Relaxed surfaces of AlCr4B4 (Immm)

Miller indices refer to the conventional cell with roughly a = 2.9 Å, b = 2.9 Å, c = 18.8 Å. A slab's termination, or an adsorbate's site, needn't be the most stable one. Unless it was free, the lattice is the bulk crystal's, which may come from another functional.

A (001) slab (2 Al, 8 B and 8 Cr atoms), relaxed in RPBE with the first 10 atoms held:
18
Lattice="4.1635 0 0 -0.0304 4.1634 0 0 0 22.1012" pbc="T T F"
Cr 0 0 5.984
Cr 2.067 2.082 5.984
B 2.082 0 6.428
B -0.015 2.082 6.428
B 3.115 1.041 7.485
B 1.018 3.123 7.485
Cr 1.033 1.041 8.171
Cr 3.1 3.123 8.171
Cr 3.115 1.041 9.778
Cr 1.018 3.123 9.778
B 1.033 1.041 10.442
B 3.1 3.123 10.442
B 0 0 11.43
B 2.067 2.082 11.43
Cr 2.082 0 12.074
Cr -0.015 2.082 12.074
Al 0 0 13.728
Al 2.067 2.082 13.728

A (001) slab with H added as an adsorbate (4 Al, 16 B, 16 Cr and 1 H atoms), relaxed in RPBE with the first 20 atoms held:
37
Lattice="4.1331 4.1634 0 -4.194 4.1634 0 0 0 22.1012" pbc="T T F"
Cr 0 0 5.984
Cr -2.097 2.082 5.984
Cr 2.067 2.082 5.984
Cr -0.03 4.163 5.984
B -0.015 2.082 6.428
B -2.112 4.163 6.428
B 2.051 4.163 6.428
B -0.046 6.245 6.428
B -1.048 1.041 7.485
B -3.145 3.123 7.485
B 1.018 3.123 7.485
B -1.079 5.204 7.485
Cr 1.033 1.041 8.171
Cr -1.064 3.123 8.171
Cr 3.1 3.123 8.171
Cr 1.003 5.204 8.171
Cr -1.048 1.041 9.778
Cr -3.145 3.123 9.778
Cr 1.018 3.123 9.778
Cr -1.079 5.204 9.778
B 1.031 1.038 10.444
B -1.061 3.126 10.442
B 3.102 3.125 10.444
B 1 5.201 10.442
B 0 0 11.435
B -2.097 2.082 11.412
B 2.067 2.082 11.419
B -0.03 4.163 11.432
Cr -0.017 2.068 12.082
Cr -2.126 4.161 12.082
Cr 2.065 4.165 12.082
Cr -0.044 6.259 12.082
Al -2.097 2.082 13.657
Al 2.066 2.082 13.672
Al -0.03 4.163 13.7
Al 0 0 13.851
H 0 0 15.471

A (001) slab with H added as an adsorbate (4 Al, 16 B, 16 Cr and 1 H atoms), relaxed in RPBE with the first 20 atoms held:
37
Lattice="4.1331 4.1634 0 -4.194 4.1634 0 0 0 22.1012" pbc="T T F"
Al 0 0 5.869
Al -2.097 2.082 5.869
Al 2.067 2.082 5.869
Al -0.03 4.163 5.869
Cr -0.015 2.082 7.524
Cr -2.112 4.163 7.524
Cr 2.051 4.163 7.524
Cr -0.046 6.245 7.524
B 0 0 8.167
B -2.097 2.082 8.167
B 2.067 2.082 8.167
B -0.03 4.163 8.167
B 1.033 1.041 9.153
B -1.064 3.123 9.153
B 3.1 3.123 9.153
B 1.003 5.204 9.153
Cr -1.048 1.041 9.823
Cr -3.145 3.123 9.823
Cr 1.018 3.123 9.823
Cr -1.079 5.204 9.823
Cr 1.033 1.041 11.426
Cr -1.064 3.123 11.419
Cr 3.1 3.123 11.433
Cr 1.003 5.204 11.437
B 1.033 3.123 12.121
B -1.079 5.219 12.121
B 3.085 5.189 12.121
B 0.973 7.286 12.121
B -0.048 2.115 13.103
B -2.079 4.13 13.103
B 2.076 4.138 13.19
B -0.071 6.27 13.19
Cr -0.021 4.173 13.61
Cr 2.026 6.235 13.61
Cr 0.07 0.07 13.676
Cr 1.997 2.011 13.676
H 1.033 1.041 14.84

A (001) slab with S added as an adsorbate (4 Al, 16 B, 16 Cr and 1 S atoms), relaxed in RPBE with the first 20 atoms held:
37
Lattice="4.1331 4.1634 0 -4.194 4.1634 0 0 0 22.1012" pbc="T T F"
Al 0 0 5.869
Al -2.097 2.082 5.869
Al 2.067 2.082 5.869
Al -0.03 4.163 5.869
Cr -0.015 2.082 7.524
Cr -2.112 4.163 7.524
Cr 2.051 4.163 7.524
Cr -0.046 6.245 7.524
B 0 0 8.167
B -2.097 2.082 8.167
B 2.067 2.082 8.167
B -0.03 4.163 8.167
B 1.033 1.041 9.153
B -1.064 3.123 9.153
B 3.1 3.123 9.153
B 1.003 5.204 9.153
Cr -1.048 1.041 9.823
Cr -3.145 3.123 9.823
Cr 1.018 3.123 9.823
Cr -1.079 5.204 9.823
Cr 1.005 1.069 11.424
Cr -1.036 3.095 11.424
Cr 3.083 3.139 11.443
Cr 1.019 5.188 11.443
B -1.064 5.22 12.07
B 0.972 7.271 12.07
B 1.028 3.132 12.157
B 3.075 5.195 12.157
B -2.112 4.163 12.946
B -0.015 2.082 13.137
B -0.046 6.245 13.119
B 2.051 4.163 13.236
Cr -2.106 2.149 13.679
Cr -4.126 4.155 13.679
Cr -0.098 4.172 13.679
Cr -2.119 6.178 13.679
S -2.112 4.163 15.064

A (001) slab with S added as an adsorbate (4 Al, 16 B, 16 Cr and 1 S atoms), relaxed in RPBE with the first 20 atoms held:
37
Lattice="4.1331 4.1634 0 -4.194 4.1634 0 0 0 22.1012" pbc="T T F"
Cr 0 0 5.984
Cr -2.097 2.082 5.984
Cr 2.067 2.082 5.984
Cr -0.03 4.163 5.984
B -0.015 2.082 6.428
B -2.112 4.163 6.428
B 2.051 4.163 6.428
B -0.046 6.245 6.428
B -1.048 1.041 7.485
B -3.145 3.123 7.485
B 1.018 3.123 7.485
B -1.079 5.204 7.485
Cr 1.033 1.041 8.171
Cr -1.064 3.123 8.171
Cr 3.1 3.123 8.171
Cr 1.003 5.204 8.171
Cr -1.048 1.041 9.778
Cr -3.145 3.123 9.778
Cr 1.018 3.123 9.778
Cr -1.079 5.204 9.778
B 1.033 1.041 10.425
B -1.064 3.123 10.438
B 3.1 3.123 10.448
B 1.003 5.204 10.463
B -2.097 2.082 11.438
B 2.07 2.085 11.409
B -0.031 4.163 11.438
B 4.13 4.16 11.409
Cr -0.015 2.082 12.045
Cr -2.112 4.163 12.045
Cr 2.042 4.173 12.132
Cr -0.036 6.236 12.132
Al 0.016 0.016 13.642
Al 2.05 2.065 13.642
Al -2.051 2.129 13.819
Al -0.077 4.117 13.819
S -1.068 3.127 15.651
